Relaxed structures from a DFT study of SiHCl3 adsorbed on Si(100)-(2×1), with one H on each dimer atom

They can include metastable forms and reference structures, such as a clean host or a free molecule. Learned potentials proposed many of the starting structures, and made any amorphous part.

A slab (Cl3H25Si57), relaxed in r2SCAN+rVV10 with the first 32 atoms held:
85
Lattice="10.8715 0 0 0 10.8715 0 0 0 31" pbc="T T F"
H 0.806 0.806 5.006
H 6.239 0.804 5
H 1.912 1.912 5.006
H 7.35 1.914 5
H 3.524 3.524 5.006
H 8.957 3.522 5
H 4.63 4.63 5.006
H 10.068 4.632 5
H 0.804 6.239 5
H 6.242 6.242 5.006
H 7.348 7.348 5.006
H 1.914 7.35 5
H 3.522 8.957 5
H 8.959 8.959 5.006
H 4.632 10.068 5
H 10.066 10.066 5.006
Si 0 0 5.928
Si 5.436 0 5.928
Si 2.718 2.718 5.928
Si 8.154 2.718 5.928
Si 0 5.436 5.928
Si 5.436 5.436 5.928
Si 2.718 8.154 5.928
Si 8.154 8.154 5.928
Si 4.077 1.359 7.287
Si 9.513 1.359 7.287
Si 1.359 4.077 7.287
Si 6.795 4.077 7.287
Si 4.077 6.795 7.287
Si 9.513 6.795 7.287
Si 1.359 9.513 7.287
Si 6.795 9.513 7.287
Si 8.131 0.023 8.644
Si 5.458 2.695 8.644
Si 10.849 2.742 8.643
Si 8.178 5.413 8.643
Si 2.694 5.459 8.645
Si 0.024 8.13 8.645
Si 5.413 8.177 8.643
Si 2.741 10.848 8.643
Si 1.359 1.36 9.916
Si 4.076 4.077 9.919
Si 6.796 6.795 9.916
Si 9.513 9.512 9.919
Si 6.794 1.358 10.084
Si 9.516 4.08 10.083
Si 1.359 6.795 10.087
Si 4.074 9.51 10.083
Si 0.002 0.001 11.231
Si 2.717 2.717 11.235
Si 5.437 5.437 11.231
Si 8.153 8.152 11.235
Si 8.157 2.721 11.478
Si 0.002 5.438 11.491
Si 2.717 8.153 11.49
Si 5.432 10.868 11.482
Si 9.59 1.288 12.718
Si 3.998 1.429 12.723
Si 1.436 3.999 12.732
Si 6.723 4.154 12.718
Si 4.157 6.718 12.728
Si 9.434 6.872 12.732
Si 6.865 9.434 12.723
Si 1.282 9.593 12.728
Si 0.503 2.209 13.948
Si 4.943 3.212 13.934
Si 3.245 4.912 13.934
Si 7.645 5.939 13.948
Si 10.348 8.681 13.934
Si 8.648 10.378 13.934
Si 2.209 0.508 13.951
Si 5.944 7.645 13.951
H 2.588 0.129 15.345
H 0.112 2.585 15.339
H 5.317 2.841 15.331
H 2.908 5.271 15.34
H 8.021 5.548 15.339
H 5.565 8.024 15.345
H 10.707 8.344 15.34
H 8.277 10.753 15.331
H 0.309 5.746 15.552
Si 0.567 6.001 16.975
Cl 1.998 7.43 17.191
Cl 1.198 4.285 17.86
Cl 9.725 6.629 17.866

A slab (Cl3H25Si57), relaxed in r2SCAN+rVV10 with the first 32 atoms held:
85
Lattice="10.8715 0 0 0 10.8715 0 0 0 31" pbc="T T F"
H 0.806 0.806 5.006
H 6.239 0.804 5
H 1.912 1.912 5.006
H 7.35 1.914 5
H 3.524 3.524 5.006
H 8.957 3.522 5
H 4.63 4.63 5.006
H 10.068 4.632 5
H 0.804 6.239 5
H 6.242 6.242 5.006
H 7.348 7.348 5.006
H 1.914 7.35 5
H 3.522 8.957 5
H 8.959 8.959 5.006
H 4.632 10.068 5
H 10.066 10.066 5.006
Si 0 0 5.928
Si 5.436 0 5.928
Si 2.718 2.718 5.928
Si 8.154 2.718 5.928
Si 0 5.436 5.928
Si 5.436 5.436 5.928
Si 2.718 8.154 5.928
Si 8.154 8.154 5.928
Si 4.077 1.359 7.287
Si 9.513 1.359 7.287
Si 1.359 4.077 7.287
Si 6.795 4.077 7.287
Si 4.077 6.795 7.287
Si 9.513 6.795 7.287
Si 1.359 9.513 7.287
Si 6.795 9.513 7.287
Si 8.131 0.024 8.643
Si 5.46 2.695 8.643
Si 10.848 2.741 8.645
Si 8.177 5.412 8.645
Si 2.695 5.459 8.643
Si 0.023 8.13 8.643
Si 5.413 8.176 8.644
Si 2.74 10.849 8.644
Si 1.358 1.359 9.919
Si 4.078 4.077 9.916
Si 6.795 6.794 9.919
Si 9.513 9.514 9.916
Si 6.798 1.362 10.083
Si 9.513 4.077 10.087
Si 1.357 6.792 10.083
Si 4.076 9.512 10.084
Si 2.719 2.719 11.23
Si 5.435 5.434 11.235
Si 8.155 8.154 11.231
Si 10.87 10.87 11.235
Si 5.439 0.003 11.478
Si 8.156 2.72 11.491
Si -0.001 5.435 11.489
Si 2.715 8.15 11.482
Si 9.59 1.281 12.732
Si 4.006 1.436 12.717
Si 1.44 4 12.727
Si 6.717 4.154 12.732
Si 4.147 6.716 12.723
Si 9.436 6.875 12.728
Si 6.872 9.441 12.717
Si 1.281 9.583 12.723
Si 2.225 0.494 13.934
Si 0.528 2.195 13.933
Si 4.927 3.221 13.947
Si 7.631 5.963 13.934
Si 5.93 7.66 13.934
Si 8.657 10.363 13.947
Si 3.226 4.927 13.951
Si 10.363 8.662 13.951
H 2.6 0.123 15.331
H 0.191 2.554 15.339
H 5.303 2.83 15.338
H 2.847 5.305 15.344
H 7.989 5.624 15.34
H 5.559 8.035 15.331
H 10.741 8.283 15.344
H 8.265 10.738 15.338
H 8.464 3.02 15.544
Si 8.717 3.268 16.97
Cl 10.142 4.702 17.197
Cl 9.351 1.55 17.848
Cl 6.999 3.885 17.858

A slab (Cl3H25Si57), relaxed in r2SCAN+rVV10 with the first 32 atoms held:
85
Lattice="10.8715 0 0 0 10.8715 0 0 0 31" pbc="T T F"
H 0.806 0.806 5.006
H 6.239 0.804 5
H 1.912 1.912 5.006
H 7.35 1.914 5
H 3.524 3.524 5.006
H 8.957 3.522 5
H 4.63 4.63 5.006
H 10.068 4.632 5
H 0.804 6.239 5
H 6.242 6.242 5.006
H 7.348 7.348 5.006
H 1.914 7.35 5
H 3.522 8.957 5
H 8.959 8.959 5.006
H 4.632 10.068 5
H 10.066 10.066 5.006
Si 0 0 5.928
Si 5.436 0 5.928
Si 2.718 2.718 5.928
Si 8.154 2.718 5.928
Si 0 5.436 5.928
Si 5.436 5.436 5.928
Si 2.718 8.154 5.928
Si 8.154 8.154 5.928
Si 4.077 1.359 7.287
Si 9.513 1.359 7.287
Si 1.359 4.077 7.287
Si 6.795 4.077 7.287
Si 4.077 6.795 7.287
Si 9.513 6.795 7.287
Si 1.359 9.513 7.287
Si 6.795 9.513 7.287
Si 8.13 0.024 8.645
Si 5.46 2.694 8.645
Si 10.848 2.741 8.643
Si 8.177 5.412 8.643
Si 2.696 5.458 8.644
Si 0.023 8.131 8.644
Si 5.413 8.178 8.643
Si 2.742 10.849 8.643
Si 1.36 1.359 9.916
Si 4.078 4.076 9.919
Si 6.795 6.794 9.916
Si 9.512 9.513 9.919
Si 6.795 1.359 10.088
Si 9.509 4.073 10.083
Si 1.359 6.795 10.083
Si 4.081 9.517 10.083
Si 0.001 0.002 11.233
Si 2.719 2.715 11.234
Si 5.439 5.435 11.233
Si 8.152 8.152 11.233
Si 5.437 0.002 11.492
Si 8.152 2.716 11.491
Si 10.868 5.432 11.478
Si 2.722 8.157 11.478
Si 9.591 1.282 12.731
Si 4 1.437 12.734
Si 1.43 3.999 12.718
Si 6.716 4.154 12.733
Si 4.155 6.724 12.718
Si 9.436 6.865 12.718
Si 6.871 9.433 12.731
Si 1.289 9.589 12.718
Si 2.209 0.505 13.946
Si 0.509 2.212 13.947
Si 4.91 3.244 13.941
Si 3.211 4.942 13.93
Si 7.648 5.944 13.946
Si 5.942 7.643 13.947
Si 10.378 8.647 13.931
Si 8.679 10.345 13.932
H 2.577 0.122 15.342
H 0.141 2.594 15.343
H 5.255 2.902 15.348
H 2.835 5.319 15.326
H 8.031 5.574 15.341
H 5.56 8.011 15.343
H 10.751 8.274 15.329
H 8.334 10.688 15.337
Cl 5.595 0.176 16.634
Cl 7.973 2.521 16.65
Si 7.014 1.107 17.753
Cl 8.357 10.609 18.419
H 6.369 1.753 18.9
